Relaxed point defects in AgAu2Al3O6 (C2/m)

Each is one defect in a periodic cell, named by the atoms that it adds and removes. Nearby atoms may have rearranged, and its site needn't be the most stable one. Unless it was free, the lattice is the bulk crystal's, which may come from another functional.

O in place of one Ag atom (Ag7Al24Au16O49, charge +1), loosely relaxed in r2SCAN:
96
Lattice="8.367 0 6.1303 -1.6611 -8.6793 6.1149 1.6611 -8.6793 -6.1149" pbc="T T T"
O 1.732 -8.683 -3.92
Al 0.871 -10.079 -3.103
Al 3.333 -8.683 -3.067
Al 0.871 -7.287 -3.103
O 2.537 -10.171 -2.063
O 4.992 -8.683 -2.141
O 2.537 -7.195 -2.063
Au 0.025 -14.549 -0.009
Ag 2.514 -13.037 0.002
Au 0.007 -11.567 -0.011
Au 5.045 -11.569 0.009
Au 2.519 -10.156 0.008
Au 7.429 -10.248 0.013
Ag 0.02 -8.682 -0.032
Ag 4.967 -8.682 0.002
O 8.646 -8.687 -0.017
Au 2.521 -7.209 0.009
Au 7.431 -7.12 0.012
Au 0.007 -5.798 -0.011
Au 5.044 -5.8 0.009
Ag 2.514 -4.33 0.003
Au 0.02 -2.824 -0.008
O 2.522 -15.891 2.095
O 0.01 -14.489 2.072
O 5.014 -14.482 2.104
O 0 -11.559 2.084
O 5.022 -11.562 2.08
O 2.523 -10.151 2.091
O 7.493 -10.166 2.06
O 0.071 -8.683 2.107
O 5.042 -8.683 2.149
O 2.523 -7.215 2.091
O 7.496 -7.202 2.06
O 0.001 -5.807 2.084
O 5.024 -5.804 2.08
O 0.01 -2.876 2.073
O 5.013 -2.885 2.104
O 2.522 -1.474 2.095
O 2.547 -13.026 2.157
O 7.554 -13.014 2.158
O 7.556 -4.352 2.158
O 2.548 -4.341 2.157
Al 4.184 -15.94 3.058
Al 1.68 -14.449 3.058
Al 6.704 -14.438 3.061
Al -0.819 -13.025 3.053
Al 4.19 -13.021 3.066
Al 1.679 -11.593 3.061
Al 6.705 -11.597 3.08
Al -0.825 -10.086 3.069
Al 4.185 -10.106 3.071
Al 1.685 -8.683 3.06
Al 6.677 -8.684 3.063
Al -0.825 -7.28 3.068
Al 4.186 -7.26 3.07
Al 1.679 -5.773 3.06
Al 6.705 -5.77 3.079
Al -0.819 -4.341 3.052
Al 4.19 -4.345 3.067
Al 1.681 -2.917 3.057
Al 6.703 -2.929 3.062
Al 4.184 -1.426 3.057
O 8.311 -8.683 3.944
O 8.376 -14.477 4.044
O 0.83 -13.022 3.964
O 5.842 -13.015 3.975
O 3.372 -11.564 4.032
O 8.382 -11.539 4.022
O 0.863 -10.143 4.027
O 5.867 -10.148 4.027
O 3.337 -8.683 3.976
O 0.863 -7.223 4.026
O 5.868 -7.218 4.027
O 3.372 -5.803 4.032
O 8.382 -5.827 4.022
O 5.843 -4.352 3.975
O 0.83 -4.344 3.962
O 8.375 -2.888 4.045
O 5.844 -15.863 4.078
O 3.371 -14.479 4.054
O 3.37 -2.887 4.054
O 5.842 -1.505 4.078
Ag 5.893 -12.995 6.126
Au 3.347 -11.557 6.125
Au 0.801 -10.104 6.117
Au 5.855 -10.138 6.132
Ag 3.338 -8.684 6.148
Au 0.803 -7.262 6.116
Au 5.854 -7.232 6.131
Au 3.346 -5.806 6.124
Ag 5.893 -4.373 6.126
O 5.839 -10.17 8.222
O 5.84 -7.196 8.221
O 3.423 -8.683 8.32
Al 5.087 -8.683 9.25
O 6.73 -8.683 10.041

O in place of one Ag atom (Ag7Al24Au16O49, charge -1), loosely relaxed in r2SCAN:
96
Lattice="8.367 0 6.1303 -1.6611 -8.6793 6.1149 1.6611 -8.6793 -6.1149" pbc="T T T"
O 1.685 -8.681 -5.5
O 1.686 -8.681 -3.997
Al 3.376 -8.681 -3.063
O 4.999 -8.681 -2.155
O 2.497 -10.118 -2.116
O 2.496 -7.244 -2.116
Ag 2.494 -13.04 -0.009
Au 5.021 -11.558 -0.006
Au 2.507 -10.135 -0.015
Au 7.572 -10.11 -0.003
Ag 5.043 -8.681 0.001
Au 7.572 -7.252 -0.004
Au 2.51 -7.227 -0.015
Au 5.023 -5.806 -0.006
Ag 2.496 -4.321 -0.009
O 2.501 -15.905 2.089
O -0.01 -14.489 2.084
O 5.004 -14.478 2.088
O 2.529 -13.02 2.149
O -0.007 -11.552 2.087
O 5.007 -11.555 2.088
O 2.508 -10.145 2.08
O 7.521 -10.145 2.098
O 0.042 -8.681 2.135
O 2.508 -7.217 2.08
O 7.521 -7.217 2.099
O -0.007 -5.811 2.088
O 5.007 -5.806 2.088
O 2.529 -4.342 2.149
O -0.009 -2.874 2.085
O 5.005 -2.884 2.088
O 2.501 -1.457 2.089
O 7.546 -13.016 2.159
O 5.044 -8.681 2.154
O 7.546 -4.346 2.159
Al 1.672 -14.45 3.04
Al 1.673 -8.681 3.049
Al 1.672 -2.912 3.04
Al 4.196 -15.934 3.053
Al 6.691 -14.447 3.056
Al 4.178 -13.021 3.052
Al 1.669 -11.592 3.05
Al 6.684 -11.599 3.056
Al 4.182 -10.106 3.053
Al 9.178 -10.142 3.065
Al 6.697 -8.681 3.05
Al 4.182 -7.256 3.053
Al 9.177 -7.22 3.065
Al 1.67 -5.77 3.051
Al 6.684 -5.763 3.055
Al 4.178 -4.341 3.053
Al 6.691 -2.915 3.056
Al 4.195 -1.429 3.052
O 0.817 -13.028 3.947
O 8.368 -8.681 3.946
O 0.818 -4.335 3.947
O 5.864 -15.891 4.023
O 3.348 -14.486 4.016
O 8.366 -14.483 4.025
O 5.826 -13.019 3.955
O 3.356 -11.558 4.015
O 8.365 -11.564 4.033
O 0.854 -10.143 4.013
O 5.867 -10.141 4.022
O 3.328 -8.681 3.952
O 0.855 -7.22 4.013
O 5.867 -7.222 4.022
O 3.356 -5.804 4.016
O 8.365 -5.798 4.033
O 5.827 -4.344 3.955
O 3.349 -2.876 4.017
O 8.367 -2.879 4.025
O 5.863 -1.472 4.022
Au 8.365 -14.53 6.113
Ag 5.865 -13.041 6.114
Au 3.34 -11.557 6.11
Au 8.364 -11.578 6.13
Au 0.802 -10.101 6.102
Au 5.85 -10.145 6.115
Ag 3.329 -8.681 6.116
Ag 8.36 -8.682 6.114
Au 0.798 -7.252 6.102
Au 5.85 -7.218 6.115
Au 3.338 -5.801 6.11
Au 8.363 -5.782 6.13
Ag 5.865 -4.321 6.115
Au 8.361 -2.83 6.114
O 5.846 -10.159 8.195
O 5.846 -7.203 8.195
O 3.389 -8.681 8.275
Al 7.534 -13.008 9.176
Al 7.521 -10.078 9.21
Al 5.055 -8.681 9.202
Al 7.521 -7.284 9.21
Al 7.534 -4.355 9.177
O 6.675 -8.681 10.064

O in place of one Ag atom (Ag7Al24Au16O49, charge -3), relaxed in r2SCAN:
96
Lattice="8.367 0 6.1303 -1.6611 -8.6793 6.1149 1.6611 -8.6793 -6.1149" pbc="T T T"
O 1.68 -8.716 -3.834
Al 0.835 -10.098 -3.056
Al 3.315 -8.684 -3.064
Al 0.847 -7.288 -3.076
Al 0.83 -4.35 -3.039
O 4.985 -8.706 -2.135
O 2.525 -10.199 -2.047
O 2.525 -7.201 -2.045
O 0.454 -16.543 -0.094
Ag 2.474 -13.065 0.005
Au 5.01 -11.586 -0.002
Au 2.504 -10.168 0.018
Au 7.56 -10.122 -0.01
Ag 5.053 -8.683 0.003
Au 7.633 -7.286 -0.001
Au 2.521 -7.228 0.01
Au 5.052 -5.797 0.014
Ag 2.492 -4.309 0.018
O 5 -14.479 2.118
O 7.53 -13.001 2.12
O -0.01 -11.558 2.128
O 4.995 -11.555 2.085
O 2.502 -10.152 2.099
O 7.51 -10.13 2.08
O 0.054 -8.691 2.127
O 2.525 -7.226 2.076
O 7.523 -7.231 2.112
O -0.007 -5.812 2.074
O 5.017 -5.815 2.093
O 0.003 -2.882 2.079
O 4.986 -2.901 2.099
O 2.492 -1.478 2.116
O 2.529 -15.885 2.174
O -0.009 -14.461 2.171
O 2.526 -13.016 2.181
O 5.04 -8.683 2.15
O 2.526 -4.352 2.158
O 7.542 -4.366 2.182
Al 6.688 -14.446 3.042
Al 6.695 -11.592 3.039
Al 1.662 -5.784 3.049
Al 4.183 -15.942 3.08
Al 1.672 -14.447 3.085
Al 4.182 -13.022 3.066
Al 1.661 -11.589 3.078
Al 4.178 -10.108 3.051
Al 1.667 -8.679 3.057
Al 6.692 -8.683 3.054
Al 4.18 -7.261 3.053
Al 6.7 -5.785 3.065
Al 4.176 -4.359 3.058
Al 1.666 -2.927 3.065
Al 6.682 -2.937 3.052
Al 4.17 -1.44 3.065
O 5.834 -13.006 3.942
O 3.332 -8.689 3.945
O 0.808 -4.355 3.946
O 5.864 -15.908 4.011
O 8.346 -14.455 3.962
O 0.827 -13.006 3.997
O 3.359 -11.55 4.025
O 8.364 -11.549 3.984
O 0.846 -10.134 4.02
O 5.854 -10.15 4.001
O 8.288 -8.692 4.006
O 0.879 -7.219 3.973
O 5.848 -7.227 4.019
O 3.363 -5.811 3.997
O 5.823 -4.36 3.957
O 3.355 -2.904 4.027
O 8.349 -2.889 4.035
O 5.853 -1.494 4.016
O 3.37 -14.465 4.056
O 8.353 -5.822 4.058
Au 8.355 -14.455 6.14
Ag 5.883 -13.062 6.118
Au 3.323 -11.564 6.12
Au 8.352 -11.63 6.121
Au 5.834 -10.175 6.085
Au 0.758 -10.069 6.123
Ag 3.306 -8.679 6.116
Ag 8.352 -8.719 6.134
Au 0.85 -7.238 6.144
Au 5.833 -7.234 6.106
Au 3.298 -5.822 6.117
Au 8.356 -5.806 6.134
Ag 5.839 -4.344 6.1
Au 8.355 -2.845 6.122
O 5.81 -10.22 8.148
O 5.816 -7.204 8.168
O 3.366 -8.703 8.283
Al 7.518 -10.106 9.169
Al 5.027 -8.7 9.151
Al 7.523 -4.35 9.157
Al 7.509 -7.303 9.274
O 6.626 -8.754 9.932

O in place of one Al atom (Ag8Al23Au16O49, charge -1, atomic moments summing to 1.9 μB), loosely relaxed in r2SCAN:
96
Lattice="8.367 0 6.1303 -1.6611 -8.6793 6.1149 1.6611 -8.6793 -6.1149" pbc="T T T"
O 1.798 -8.883 -4.034
Al 0.883 -10.158 -3.191
Al 3.282 -8.637 -3.034
O 5.027 -8.705 -2.175
O 2.512 -10.174 -2.074
O 2.828 -7.181 -1.995
Au 7.511 -10.151 -0.053
Au 0.012 -14.427 0.01
Ag 2.496 -13.017 0.015
Au 5.001 -11.581 -0.012
Au 0.009 -11.525 -0.021
Au 2.495 -10.123 0.003
Ag 5.019 -8.688 -0.039
Ag 10.005 -8.638 0.047
Au 2.603 -7.189 0.007
Au 7.49 -7.226 0.004
Au 5.029 -5.775 -0.007
Ag 2.521 -4.326 0.001
Ag 0.115 -8.491 0.197
O 0.104 -14.273 2.009
O 7.484 -10.197 2.009
O 7.285 -7.218 2.015
O 2.526 -15.887 2.075
O 5.026 -14.489 2.073
O 7.549 -13.049 2.13
O 4.994 -11.57 2.068
O -0.002 -11.494 2.086
O 2.483 -10.133 2.099
O 4.958 -8.7 2.116
O 2.476 -7.22 2.101
O 0.001 -5.828 2.102
O 4.957 -5.792 2.076
O 7.542 -4.313 2.115
O 0.013 -2.958 2.057
O 5.012 -2.87 2.065
O 2.538 -1.5 2.095
O 2.558 -13.003 2.164
O 0.015 -8.682 2.235
O 2.527 -4.351 2.154
Al 6.628 -8.661 2.913
Al 1.624 -14.452 3.045
Al 6.692 -14.451 3.048
Al 6.691 -11.606 3.033
Al 4.173 -7.247 3.048
Al 4.184 -4.343 3.04
Al 6.696 -2.921 3.037
Al 4.184 -1.426 3.032
Al 4.179 -15.933 3.059
Al 4.186 -13.021 3.054
Al 1.663 -11.6 3.056
Al 4.164 -10.118 3.053
Al 1.678 -8.682 3.103
Al -0.842 -7.249 3.099
Al 1.672 -5.766 3.065
Al 6.755 -5.781 3.07
Al 9.201 -4.382 3.053
Al 1.688 -2.92 3.06
O 5.845 -13.018 3.945
O 8.141 -9.034 3.894
O 5.8 -4.323 3.933
O 5.881 -15.895 4.02
O 3.435 -14.452 4.028
O 8.358 -14.495 4.041
O 0.825 -12.986 3.98
O 8.368 -11.602 3.997
O 3.359 -11.548 4.026
O 5.828 -10.165 3.983
O 3.325 -8.676 3.974
O 5.847 -7.234 4.018
O 3.348 -5.808 4.031
O 0.821 -4.35 3.971
O 3.364 -2.889 4.022
O 8.352 -2.809 4.021
O 5.866 -1.46 3.99
O 0.856 -10.136 4.058
O 0.849 -7.211 4.055
O 8.231 -5.489 4.141
O 8.787 -7.924 4.431
Ag 5.873 -13.009 6.097
Au 3.367 -11.558 6.104
Au 0.85 -10.132 6.14
Au 5.881 -10.096 6.08
Ag 3.359 -8.681 6.114
Au 0.851 -7.224 6.132
Au 5.874 -7.235 6.101
Au 3.359 -5.796 6.111
Au 8.349 -5.69 6.139
Ag 5.843 -4.34 6.084
Au 8.368 -2.87 6.097
O 5.866 -10.113 8.181
O 3.394 -8.668 8.248
O 5.872 -7.223 8.197
Al 7.526 -10.105 9.211
Al 5.032 -8.675 9.162
Al 7.533 -4.367 9.185
O 6.656 -8.665 10.118

O in place of one Al atom (Ag8Al23Au16O49, charge -3), loosely relaxed in r2SCAN:
96
Lattice="8.367 0 6.1303 -1.6611 -8.6793 6.1149 1.6611 -8.6793 -6.1149" pbc="T T T"
O 1.829 -8.887 -4.026
O 1.072 -5.974 -3.638
Al 0.828 -10.013 -3.049
Al 3.311 -8.662 -3.033
O 5.052 -8.729 -2.124
O 2.518 -10.169 -2.044
O 2.828 -7.232 -1.996
Au 0.145 -14.482 -0.23
Ag 2.54 -13.017 0.041
Au 5.012 -11.579 0.021
Au 2.499 -10.15 0.027
Au 7.512 -10.138 0.009
Ag 0.015 -8.659 -0.037
Ag 5.012 -8.684 0.024
Au 2.535 -7.235 0.002
Au 7.509 -7.226 0.039
Au 5.015 -5.784 0.029
Ag 2.482 -4.368 0.007
Ag 10.012 -8.651 0.053
O 0.594 -14.388 1.671
O 7.178 -7.214 2.028
O 2.626 -15.954 2.11
O 5.042 -14.497 2.101
O 7.536 -13.019 2.126
O -0.031 -11.581 2.116
O 5.016 -11.571 2.111
O 2.48 -10.171 2.118
O 7.498 -10.161 2.079
O 0.021 -8.707 2.138
O 2.463 -7.241 2.107
O 0.017 -5.842 2.12
O 4.906 -5.787 2.115
O -0.006 -2.925 2.11
O 4.975 -2.872 2.098
O 2.54 -1.507 2.118
O 2.62 -13.002 2.2
O 4.972 -8.725 2.176
O 2.493 -4.352 2.174
O 7.452 -4.297 2.182
Al 6.689 -14.456 3.024
Al 4.219 -15.968 3.095
Al 1.735 -14.499 3.115
Al 4.221 -13.023 3.092
Al 1.658 -11.638 3.06
Al 6.707 -11.586 3.075
Al 4.17 -10.125 3.086
Al 1.659 -8.706 3.07
Al 6.716 -8.65 3.057
Al 4.154 -7.278 3.059
Al 1.656 -5.788 3.083
Al 6.667 -5.788 3.081
Al 4.132 -4.347 3.067
Al 1.65 -2.914 3.078
Al 6.644 -2.921 3.081
Al 4.176 -1.44 3.07
Al 9.077 -4.385 3.231
O 8.342 -14.509 3.908
O 5.91 -15.909 4.035
O 3.453 -14.474 4.05
O 0.818 -13.049 3.955
O 5.869 -13.032 3.976
O 8.364 -11.612 4.033
O 0.835 -10.163 4.036
O 5.817 -10.184 4.035
O 8.204 -8.867 4.043
O 3.29 -8.699 3.983
O 0.83 -7.255 4.038
O 5.783 -7.234 4.046
O 3.307 -5.826 4.044
O 0.802 -4.366 3.986
O 5.722 -4.307 3.97
O 3.329 -2.896 4.048
O 5.861 -1.47 4.035
O 3.356 -11.564 4.057
O 8.34 -2.825 4.063
O 8.041 -5.511 4.26
Au 3.347 -11.58 6.134
Au 8.361 -11.585 6.142
Au 0.835 -10.154 6.141
Au 5.86 -10.152 6.12
Ag 3.359 -8.709 6.133
Au 0.892 -7.279 6.144
Au 5.83 -7.257 6.106
Au 3.352 -5.806 6.129
Ag 5.846 -4.344 6.096
Ag 5.906 -13.051 6.155
Au 8.312 -5.771 6.199
Au 8.358 -2.87 6.158
O 5.848 -10.148 8.219
O 5.857 -7.255 8.184
O 3.41 -8.7 8.282
Al 7.526 -10.129 9.186
Al 5.04 -8.696 9.186
Al 7.536 -7.289 9.157
Al 7.532 -4.336 9.164
O 6.683 -8.682 10.093

O in place of one Al atom (Ag8Al23Au16O49, charge -2, atomic moments summing to 0.9 μB), loosely relaxed in r2SCAN:
96
Lattice="8.367 0 6.1303 -1.6611 -8.6793 6.1149 1.6611 -8.6793 -6.1149" pbc="T T T"
O 1.802 -8.885 -4.028
Al 0.885 -10.159 -3.192
Al 3.284 -8.635 -3.031
O 5.031 -8.705 -2.177
O 2.517 -10.177 -2.075
O 2.829 -7.182 -1.998
Au 7.514 -10.146 -0.055
Au 0.006 -14.426 0.014
Ag 2.499 -13.019 0.016
Au 5.002 -11.582 -0.013
Au 2.5 -10.13 0.003
Ag 5.02 -8.685 -0.039
Ag 10.007 -8.631 0.049
Au 2.586 -7.204 0.01
Au 7.498 -7.22 0.004
Au 5.036 -5.76 -0.007
Ag 2.513 -4.321 0.001
Ag 0.104 -8.512 0.193
O 0.109 -14.27 2.016
O 7.481 -10.201 2.013
O 7.285 -7.22 2.023
O 2.532 -15.886 2.079
O 5.03 -14.485 2.077
O 7.549 -13.05 2.134
O 4.994 -11.572 2.071
O 0.002 -11.492 2.086
O 2.483 -10.132 2.103
O 4.956 -8.701 2.118
O 2.474 -7.221 2.109
O 0.001 -5.83 2.112
O 4.955 -5.79 2.086
O 7.54 -4.308 2.113
O 0.014 -2.958 2.065
O 5.011 -2.868 2.068
O 2.54 -1.501 2.098
O 2.559 -12.998 2.165
O 0.015 -8.682 2.235
O 2.526 -4.351 2.158
Al 6.627 -8.659 2.912
Al 1.628 -14.454 3.049
Al 6.692 -11.607 3.034
Al 4.173 -7.244 3.048
Al 4.185 -4.345 3.039
Al 6.697 -2.919 3.035
Al 4.186 -1.426 3.032
Al 4.18 -15.929 3.06
Al 6.692 -14.453 3.051
Al 4.187 -13.021 3.054
Al 1.664 -11.597 3.055
Al 4.163 -10.118 3.052
Al 1.678 -8.681 3.103
Al -0.842 -7.249 3.1
Al 1.671 -5.768 3.067
Al 6.756 -5.783 3.068
Al 9.199 -4.384 3.056
Al 1.687 -2.92 3.059
O 5.846 -13.017 3.944
O 8.138 -9.041 3.888
O 5.801 -4.32 3.929
O 5.881 -15.896 4.013
O 8.358 -14.494 4.04
O 3.434 -14.449 4.018
O 0.828 -12.982 3.978
O 8.368 -11.607 3.996
O 3.359 -11.546 4.021
O 5.824 -10.168 3.977
O 3.325 -8.677 3.973
O 5.842 -7.237 4.017
O 3.347 -5.807 4.029
O 0.823 -4.351 3.971
O 3.365 -2.89 4.018
O 8.352 -2.809 4.009
O 5.867 -1.46 3.984
O 0.857 -10.134 4.054
O 0.849 -7.214 4.052
O 8.229 -5.489 4.134
O 8.781 -7.927 4.429
Ag 5.872 -13.007 6.096
Au 3.367 -11.556 6.102
Au 8.366 -11.522 6.109
Au 0.843 -10.128 6.141
Au 5.885 -10.106 6.077
Ag 3.36 -8.677 6.114
Au 0.853 -7.226 6.133
Au 5.876 -7.239 6.101
Au 3.363 -5.796 6.112
Au 8.343 -5.701 6.142
Ag 5.847 -4.34 6.083
Au 8.365 -2.86 6.094
O 5.865 -10.109 8.181
O 3.393 -8.667 8.248
O 5.873 -7.223 8.202
Al 7.526 -10.105 9.209
Al 5.032 -8.674 9.163
Al 7.534 -4.368 9.184
O 6.657 -8.667 10.113

O in place of one Au atom (Ag8Al24Au15O49, charge -1), loosely relaxed in r2SCAN:
96
Lattice="8.367 0 6.1303 -1.6611 -8.6793 6.1149 1.6611 -8.6793 -6.1149" pbc="T T T"
O 1.687 -8.676 -3.957
Al 3.337 -8.677 -3.065
O 4.985 -8.676 -2.161
O 2.512 -10.142 -2.093
O 2.512 -7.207 -2.093
Ag 2.372 -13.093 -0.006
Au 4.991 -11.57 -0.002
Au 2.507 -10.154 -0.002
Au 7.535 -10.118 0
Ag -0.001 -8.691 0.004
Ag 5.032 -8.676 -0.004
Au 2.518 -7.226 -0.001
Au 7.57 -7.202 -0.006
Au 0.012 -5.793 -0.019
Au 5.042 -5.789 0.002
Ag 2.517 -4.327 -0.002
Au -0.002 -2.85 0.003
O -0.002 -14.487 0.624
O 0.038 -5.801 2.05
O 2.501 -15.888 2.09
O 0.002 -14.482 2.128
O 5.016 -14.48 2.092
O 7.533 -12.984 2.124
O -0.003 -11.557 2.089
O 5.003 -11.55 2.087
O 2.5 -10.142 2.09
O 7.519 -10.129 2.093
O 2.514 -7.217 2.088
O 7.528 -7.212 2.094
O 5.017 -5.799 2.089
O -0.005 -2.878 2.089
O 5.011 -2.878 2.09
O 2.499 -1.462 2.09
O 2.537 -13.02 2.158
O 0.026 -8.667 2.157
O 5.041 -8.677 2.154
O 2.543 -4.336 2.152
O 7.556 -4.337 2.163
Al 1.676 -5.762 3.05
Al 4.197 -15.932 3.053
Al 1.711 -14.442 3.069
Al 6.739 -14.442 3.078
Al 4.198 -13.018 3.052
Al 1.678 -11.594 3.051
Al 6.693 -11.592 3.053
Al 4.182 -10.103 3.056
Al 9.197 -10.115 3.064
Al 1.672 -8.671 3.059
Al 6.69 -8.679 3.054
Al 4.185 -7.253 3.056
Al 9.187 -7.278 3.08
Al 6.698 -5.762 3.051
Al 4.185 -4.338 3.058
Al 1.668 -2.92 3.056
Al 6.691 -2.911 3.056
Al 4.181 -1.425 3.057
O 8.371 -14.486 3.942
O 5.867 -15.899 4.022
O 3.37 -14.48 4.028
O 0.817 -13.025 3.956
O 5.84 -13.013 3.956
O 3.359 -11.557 4.023
O 8.366 -11.556 4.028
O 0.85 -10.141 4.02
O 5.862 -10.141 4.02
O 3.329 -8.679 3.956
O 8.334 -8.685 3.975
O 0.857 -7.21 4.02
O 5.869 -7.213 4.016
O 3.363 -5.8 4.021
O 8.38 -5.801 4.026
O 0.822 -4.342 3.952
O 5.837 -4.339 3.959
O 3.357 -2.876 4.022
O 8.37 -2.866 4.039
O 5.863 -1.465 4.021
Ag 8.369 -17.194 6.118
Ag 6.005 -13.094 6.11
Au 3.377 -11.57 6.113
Au 8.365 -11.608 6.117
Au 5.857 -10.156 6.113
Au 0.834 -10.119 6.112
Ag 3.337 -8.676 6.114
Au 0.807 -7.193 6.106
Au 5.852 -7.232 6.102
Au 3.333 -5.791 6.118
Ag 5.857 -4.333 6.107
O 5.858 -10.151 8.207
O 5.837 -7.248 8.171
O 3.375 -8.686 8.269
Al 7.527 -12.989 9.194
Al 7.536 -10.09 9.181
Al 5.031 -8.677 9.167
Al 7.516 -7.218 9.199
Al 7.514 -4.38 9.202
O 6.672 -8.679 10.075

O in place of one Au atom (Ag8Al24Au15O49, charge -3), relaxed in r2SCAN:
96
Lattice="8.367 0 6.1303 -1.6611 -8.6793 6.1149 1.6611 -8.6793 -6.1149" pbc="T T T"
O 1.709 -8.686 -3.917
Al 0.854 -7.215 -3.09
Al 0.84 -10.094 -3.05
Al 3.342 -8.676 -3.043
Al 0.865 -4.364 -3.042
O 4.999 -8.695 -2.193
O 2.527 -10.163 -2.073
O 2.573 -7.265 -2.013
Ag 2.385 -13.08 0.01
Au 0.024 -11.607 0
Au 5.01 -11.559 -0.003
Au 2.516 -10.148 0.017
Au 7.552 -10.098 0
Ag 0.009 -8.688 -0.003
Ag 5.043 -8.677 0
Au 7.438 -7.274 -0.009
Au 2.546 -7.244 0.038
Au 0.028 -5.781 -0.008
Au 5.05 -5.78 0.004
Ag 2.535 -4.31 0.041
Au 0.003 -2.819 0.001
O 0.094 -5.794 2.031
O 2.504 -15.884 2.097
O 5.006 -14.469 2.07
O 7.533 -12.952 2.091
O 0.021 -11.55 2.105
O 5.003 -11.529 2.08
O 2.509 -10.126 2.111
O 7.531 -10.122 2.108
O 0.05 -8.664 2.139
O 2.527 -7.214 2.118
O 5.011 -5.793 2.111
O 0.007 -2.87 2.097
O 5.018 -2.887 2.099
O 2.497 -1.477 2.091
O 2.537 -12.999 2.168
O 5.033 -8.679 2.197
O 7.485 -7.223 2.166
O 2.55 -4.333 2.171
O 7.556 -4.332 2.209
O 0.05 -14.457 2.331
Al 4.191 -15.935 3.034
Al 4.199 -13.016 3.049
Al 6.7 -11.588 3.046
Al -0.824 -10.094 3.049
Al 4.19 -1.429 3.046
Al 1.663 -14.427 3.102
Al 6.743 -14.441 3.086
Al 1.69 -11.576 3.079
Al 4.193 -10.095 3.068
Al 1.675 -8.66 3.071
Al 6.704 -8.664 3.074
Al 4.192 -7.251 3.073
Al 1.683 -5.759 3.062
Al 6.703 -5.762 3.073
Al 4.194 -4.337 3.065
Al 1.673 -2.916 3.068
Al 6.713 -2.921 3.064
O 8.414 -14.467 3.802
O 5.835 -15.918 3.94
O 5.84 -13.002 3.92
O 3.37 -14.469 4.018
O 0.873 -12.931 4.047
O 8.378 -11.56 4.027
O 3.386 -11.539 4.023
O 0.857 -10.106 4.026
O 5.878 -10.145 4.027
O 3.323 -8.674 3.979
O 8.351 -8.677 3.992
O 0.856 -7.2 4.023
O 5.839 -7.209 4.046
O 3.36 -5.794 4.03
O 0.828 -4.34 3.961
O 5.825 -4.333 3.977
O 3.365 -2.875 4.023
O 8.39 -2.858 4.042
O 5.877 -1.467 4.006
O 8.32 -5.796 4.087
Ag 8.343 -17.013 6.117
O 7.632 -14.867 6.132
Ag 6.119 -13.189 6.121
Au 3.404 -11.593 6.118
Au 5.884 -10.191 6.113
Au 0.819 -10.094 6.118
Ag 3.337 -8.694 6.109
Au 0.816 -7.187 6.121
Au 5.846 -7.244 6.102
Au 3.337 -5.777 6.115
Ag 5.869 -4.317 6.1
O 5.835 -7.261 8.143
O 5.867 -10.167 8.194
O 3.373 -8.713 8.231
Al 5.033 -8.678 9.149
Al 7.524 -7.225 9.169
Al 7.53 -4.361 9.157
O 6.681 -8.685 10.028

O in place of one Au atom (Ag8Al24Au15O49, charge -2, atomic moments summing to 0.9 μB), loosely relaxed in r2SCAN:
96
Lattice="8.367 0 6.1303 -1.6611 -8.6793 6.1149 1.6611 -8.6793 -6.1149" pbc="T T T"
O 1.699 -8.682 -3.931
Al 0.833 -10.1 -3.057
Al 0.852 -7.228 -3.052
Al 0.856 -4.368 -3.051
Al 3.339 -8.68 -3.039
O 4.998 -8.689 -2.157
O 2.516 -10.159 -2.077
O 2.551 -7.26 -2.023
Ag 0.005 -17.108 -0.002
Ag 2.347 -13.103 0.009
Au 0.02 -11.602 -0.002
Au 4.99 -11.565 0
Au 2.517 -10.157 0.013
Au 7.546 -10.112 0
Ag 0.004 -8.688 0
Ag 5.059 -8.667 0.002
Au 2.53 -7.239 0.033
Au 7.558 -7.205 -0.002
Au 0.004 -5.791 0.002
Au 5.052 -5.786 0.002
Ag 2.521 -4.326 0.029
Au 0.01 -2.839 0
O 0.058 -5.8 2.049
O 2.502 -15.894 2.106
O 5.006 -14.478 2.083
O 7.527 -12.965 2.1
O 0.01 -11.554 2.1
O 4.999 -11.542 2.085
O 2.504 -10.135 2.105
O 7.522 -10.122 2.096
O 2.516 -7.215 2.11
O 7.516 -7.211 2.117
O 5.013 -5.796 2.097
O -0.002 -2.874 2.092
O 5.014 -2.882 2.095
O 2.5 -1.468 2.1
O 2.53 -13.012 2.17
O 0.034 -8.669 2.152
O 5.039 -8.677 2.164
O 2.541 -4.335 2.167
O 7.555 -4.342 2.182
O 0.007 -14.484 2.279
Al 6.724 -14.441 3.049
Al 6.691 -11.589 3.049
Al 4.187 -15.932 3.057
Al 1.647 -14.439 3.074
Al 4.186 -13.02 3.057
Al 1.681 -11.587 3.073
Al -0.829 -10.101 3.055
Al 4.186 -10.099 3.061
Al 1.672 -8.668 3.071
Al 6.702 -8.667 3.057
Al 4.187 -7.251 3.062
Al 1.674 -5.762 3.064
Al 6.699 -5.762 3.065
Al 4.187 -4.338 3.062
Al 1.667 -2.919 3.067
Al 6.707 -2.921 3.059
Al 4.186 -1.428 3.057
O 8.365 -14.485 3.847
O 5.837 -13.012 3.938
O 5.862 -15.898 3.998
O 3.365 -14.477 4.028
O 0.851 -12.965 4.023
O 8.366 -11.557 4.026
O 3.374 -11.547 4.03
O 0.852 -10.12 4.031
O 5.869 -10.14 4.02
O 3.331 -8.676 3.967
O 8.342 -8.672 3.98
O 0.85 -7.207 4.026
O 5.852 -7.215 4.021
O 3.36 -5.797 4.027
O 0.816 -4.343 3.958
O 5.827 -4.335 3.964
O 3.36 -2.878 4.027
O 8.378 -2.871 4.04
O 5.872 -1.467 4.017
O 8.317 -5.8 4.086
O 8.164 -14.602 6.129
Ag 6.078 -13.133 6.115
Au 3.393 -11.569 6.118
Au 5.862 -10.168 6.112
Au 0.827 -10.112 6.123
Ag 3.333 -8.682 6.117
Au 0.807 -7.187 6.124
Au 5.846 -7.236 6.093
Au 3.33 -5.782 6.117
Ag 5.859 -4.325 6.097
O 5.827 -7.262 8.145
O 5.86 -10.16 8.202
O 3.371 -8.693 8.264
Al 5.03 -8.678 9.161
Al 7.516 -7.228 9.178
Al 7.515 -4.369 9.18
O 6.672 -8.682 10.056
